Relaxed structures from a DFT study of CCOH adsorbed on Rh(211)

They can include metastable forms and reference structures, such as a clean host or a free molecule. Learned potentials proposed many of the starting structures, and made any amorphous part.

A slab (C2HORh72), relaxed in rev-vdW-DF2 with the first 36 atoms held:
76
Lattice="10.4379 0 0 -2.0876 10.227 0 0 0 25" pbc="T T F"
Rh 9.394 0.852 6
Rh 7.307 2.557 6
Rh 5.219 4.261 6
Rh 3.131 5.966 6
Rh 1.044 7.67 6
Rh -1.044 9.375 6
Rh 3.479 0 6.778
Rh 1.392 1.704 6.778
Rh -0.696 3.409 6.778
Rh 7.654 5.114 6.778
Rh 5.567 6.818 6.778
Rh 3.479 8.523 6.778
Rh 5.915 0.852 7.556
Rh 3.827 2.557 7.556
Rh 1.74 4.261 7.556
Rh -0.348 5.966 7.556
Rh 8.002 7.67 7.556
Rh 5.915 9.375 7.556
Rh 0 0 8.334
Rh 8.35 1.704 8.334
Rh 6.263 3.409 8.334
Rh 4.175 5.114 8.334
Rh 2.088 6.818 8.334
Rh 0 8.523 8.334
Rh 2.436 0.852 9.112
Rh 0.348 2.557 9.112
Rh 8.698 4.261 9.112
Rh 6.611 5.966 9.112
Rh 4.523 7.67 9.112
Rh 2.436 9.375 9.112
Rh 6.959 0 9.89
Rh 4.871 1.704 9.89
Rh 2.783 3.409 9.89
Rh 0.696 5.114 9.89
Rh -1.392 6.818 9.89
Rh 6.959 8.523 9.89
Rh 7.303 2.553 10.644
Rh 3.129 5.943 10.63
Rh 1.036 7.661 10.634
Rh -1.065 9.368 10.63
Rh 9.377 0.84 10.655
Rh 5.211 4.242 10.655
Rh 1.369 1.682 11.397
Rh 9.725 3.388 11.403
Rh 7.638 5.093 11.403
Rh 5.549 6.791 11.397
Rh 3.46 8.502 11.409
Rh 1.376 10.204 11.409
Rh 5.909 0.845 12.177
Rh 3.827 2.554 12.181
Rh 1.737 4.268 12.183
Rh -0.355 5.957 12.175
Rh 8.009 7.669 12.183
Rh 5.912 9.374 12.181
Rh 8.345 1.703 13.043
Rh 6.262 3.404 13.043
Rh 4.168 5.109 13.023
Rh 2.118 6.797 13.027
Rh -0.026 8.549 13.027
Rh 8.347 10.22 13.023
Rh 2.412 0.891 13.71
Rh 0.334 2.532 13.696
Rh 8.683 4.243 13.704
Rh 6.589 5.947 13.696
Rh 4.566 7.655 13.71
Rh 2.406 9.339 13.862
Rh 4.829 1.657 14.413
Rh 2.739 3.382 14.42
Rh 6.941 8.473 14.42
Rh 4.833 10.176 14.413
Rh 0.661 5.105 14.472
Rh 9.045 6.782 14.472
C 1.196 7.857 14.466
C 0.488 6.99 15.373
O 0.583 7.107 16.724
H 1.188 7.849 16.939

A slab (C2HORh72), relaxed in rev-vdW-DF2 with the first 36 atoms held:
76
Lattice="10.4379 0 0 -2.0876 10.227 0 0 0 25" pbc="T T F"
Rh 9.394 0.852 6
Rh 7.307 2.557 6
Rh 5.219 4.261 6
Rh 3.131 5.966 6
Rh 1.044 7.67 6
Rh -1.044 9.375 6
Rh 3.479 0 6.778
Rh 1.392 1.704 6.778
Rh -0.696 3.409 6.778
Rh 7.654 5.114 6.778
Rh 5.567 6.818 6.778
Rh 3.479 8.523 6.778
Rh 5.915 0.852 7.556
Rh 3.827 2.557 7.556
Rh 1.74 4.261 7.556
Rh -0.348 5.966 7.556
Rh 8.002 7.67 7.556
Rh 5.915 9.375 7.556
Rh 0 0 8.334
Rh 8.35 1.704 8.334
Rh 6.263 3.409 8.334
Rh 4.175 5.114 8.334
Rh 2.088 6.818 8.334
Rh 0 8.523 8.334
Rh 2.436 0.852 9.112
Rh 0.348 2.557 9.112
Rh 8.698 4.261 9.112
Rh 6.611 5.966 9.112
Rh 4.523 7.67 9.112
Rh 2.436 9.375 9.112
Rh 6.959 0 9.89
Rh 4.871 1.704 9.89
Rh 2.783 3.409 9.89
Rh 0.696 5.114 9.89
Rh -1.392 6.818 9.89
Rh 6.959 8.523 9.89
Rh 9.387 0.843 10.638
Rh 7.292 2.545 10.641
Rh 3.13 5.962 10.643
Rh 5.205 4.248 10.654
Rh 1.035 7.652 10.655
Rh -1.053 9.359 10.654
Rh 1.37 1.683 11.409
Rh 9.725 3.381 11.408
Rh 7.636 5.088 11.396
Rh 5.549 6.792 11.402
Rh 3.459 8.497 11.402
Rh 1.373 10.202 11.394
Rh 5.913 0.846 12.178
Rh 3.826 2.557 12.179
Rh 1.73 4.248 12.177
Rh -0.347 5.961 12.18
Rh 8 7.668 12.181
Rh 5.902 9.357 12.15
Rh 8.345 1.711 13.032
Rh 6.265 3.397 13.028
Rh 4.172 5.112 13.037
Rh 2.087 6.81 13.043
Rh -0.007 8.515 13.03
Rh -2.062 10.223 13.077
Rh 2.487 0.838 13.705
Rh 8.682 4.278 13.706
Rh 6.597 5.937 13.69
Rh 4.508 7.655 13.705
Rh 2.423 9.354 13.692
Rh 0.33 2.548 13.847
Rh 4.852 1.653 14.418
Rh 2.771 3.372 14.417
Rh 0.66 5.078 14.419
Rh 8.996 6.777 14.416
Rh 6.915 8.491 14.442
Rh 4.865 10.208 14.449
C 8.987 0.41 14.564
C 10.086 1.141 15.091
O 0.116 0.925 16.327
H 0.923 1.469 16.446
